Relaxed surfaces of YSc2Zr2N5 (R-3m)

Miller indices refer to the conventional cell with roughly a = 3.2 Å, c = 40.1 Å. A slab's termination, or an adsorbate's site, needn't be the most stable one. Unless it was free, the lattice is the bulk crystal's, which may come from another functional.

A (1 0 -1 10) slab (25 N, 10 Sc, 5 Y and 10 Zr atoms), relaxed in r2SCAN:
50
Lattice="3.2508 0 0 0 16.3179 0 0 0 24.7013" pbc="T T F"
Y 1.625 4.932 7.644
N 0 6.78 7.625
N 0 3.159 7.736
Zr 1.625 8.358 7.804
N 0 9.947 7.789
N 0 0.04 7.857
Zr 1.625 1.585 7.916
Sc 1.625 11.628 7.896
N 0 13.165 7.883
Sc 1.625 14.727 7.95
N 1.625 8.357 9.906
N 1.625 1.636 10.024
N 1.625 4.85 9.971
Y 0 6.569 10.028
N 1.625 11.575 10.047
Sc 0 0.007 10.147
Zr 0 3.287 10.079
Zr 0 9.982 10.074
Sc 0 13.181 10.121
N 1.625 14.772 10.085
Sc 1.625 1.66 12.336
N 0 3.252 12.341
Zr 1.625 4.868 12.33
N 0 9.971 12.302
N 0 0.064 12.351
N 0 6.474 12.4
Y 1.625 8.223 12.351
Zr 1.625 11.578 12.371
N 0 13.194 12.36
Sc 1.625 14.786 12.366
Sc 0 0.121 14.554
N 1.625 1.674 14.617
Sc 0 3.265 14.58
Zr 0 6.464 14.628
Zr 0 13.159 14.623
N 1.625 4.871 14.655
Y 0 9.877 14.674
N 1.625 11.596 14.731
N 1.625 14.81 14.678
N 1.625 8.089 14.796
N 0 0.088 16.845
Sc 1.625 1.719 16.751
N 0 3.281 16.818
Sc 1.625 4.818 16.805
Zr 1.625 14.861 16.785
N 0 6.498 16.912
Zr 1.625 8.087 16.898
N 0 13.287 16.965
N 0 9.666 17.076
Y 1.625 11.514 17.057

A (10-17) slab (50 N, 20 Sc, 10 Y and 20 Zr atoms), relaxed in r2SCAN:
100
Lattice="6.5016 0 0 -1.6254 14.8783 0 0 0 27.93" pbc="T T F"
Y 0 0.465 7.342
N 1.505 1.982 7.799
N 4.999 1.986 7.794
Zr 3.248 3.343 8.184
Zr 0.003 3.494 8.256
N 1.656 4.973 8.46
N 4.85 4.975 8.478
Sc 0.002 6.597 8.849
Sc 3.25 6.551 8.827
N 1.622 8.082 9.072
N 4.881 8.088 9.065
Sc -0.007 9.599 9.368
Sc 3.258 9.588 9.364
N 1.626 11.215 9.521
N 4.875 11.19 9.544
N 4.876 14.356 9.618
Zr 0.014 12.711 9.765
Zr 3.236 12.707 9.764
Y 1.654 1.158 10.021
Y 4.847 1.156 10.019
N 1.625 14.247 9.966
N -0.003 3.009 10.316
N 3.253 2.976 10.267
Zr 1.636 4.585 10.707
Zr 4.867 4.586 10.707
N -0.003 6.165 10.968
N 3.253 6.159 10.959
Sc 1.627 7.738 11.273
Sc 4.875 7.733 11.27
N 0.003 9.31 11.495
N 3.248 9.305 11.494
Sc 1.625 10.834 11.777
Sc 4.877 10.837 11.772
N -0.005 12.463 11.897
N 3.256 12.462 11.895
Zr 1.624 14.071 12.208
Zr 4.876 14.08 12.183
N 1.629 0.739 12.425
N 4.872 0.742 12.424
Y 0.003 2.474 12.656
Y 3.248 2.476 12.653
N 1.625 4.22 12.938
N 4.877 4.223 12.922
Zr 0.005 5.794 13.227
Zr 3.247 5.796 13.235
N 1.625 7.385 13.497
N 4.877 7.393 13.502
Sc 0.004 8.97 13.735
Sc 3.247 8.973 13.733
N 1.627 10.546 13.965
N 4.875 10.547 13.965
Sc -0.004 12.123 14.196
Sc 3.255 12.12 14.197
N 1.625 13.7 14.428
N 4.876 13.708 14.433
Zr 1.621 0.421 14.703
Zr 4.88 0.419 14.695
N 0 1.995 14.992
N 3.25 1.992 15.008
Y 1.623 3.741 15.274
Y 4.879 3.739 15.277
N -0.003 5.475 15.505
N 3.255 5.473 15.506
Zr 1.625 7.013 15.747
Zr 4.878 7.022 15.723
N 0.005 8.631 16.033
N 3.246 8.631 16.035
Sc 1.625 10.256 16.158
Sc 4.877 10.259 16.153
N -0.003 11.784 16.435
N 3.253 11.788 16.436
Sc 1.627 13.361 16.66
Sc 4.875 13.355 16.657
N 1.628 0.05 16.962
N 4.874 0.056 16.971
Zr -0.011 1.63 17.223
Zr 3.26 1.629 17.223
N 1.628 3.206 17.614
N 4.874 3.239 17.663
Y -0.028 5.057 17.909
Y 3.28 5.059 17.911
N 4.876 6.846 17.964
Zr -0.014 8.382 18.165
Zr 3.265 8.386 18.166
N 1.626 6.737 18.312
N 1.626 9.904 18.386
N 4.876 9.879 18.409
Sc 0.007 11.494 18.562
Sc 3.244 11.506 18.566
N 1.621 13.005 18.865
N 4.879 13.012 18.858
Sc -0.002 14.496 19.081
Sc 3.252 14.542 19.103
N -0.031 1.242 19.47
N 3.277 1.24 19.452
Zr 1.622 2.721 19.675
Zr 4.879 2.872 19.747
N 0.12 4.232 20.131
N 3.128 4.229 20.136
Y 1.625 5.749 20.589
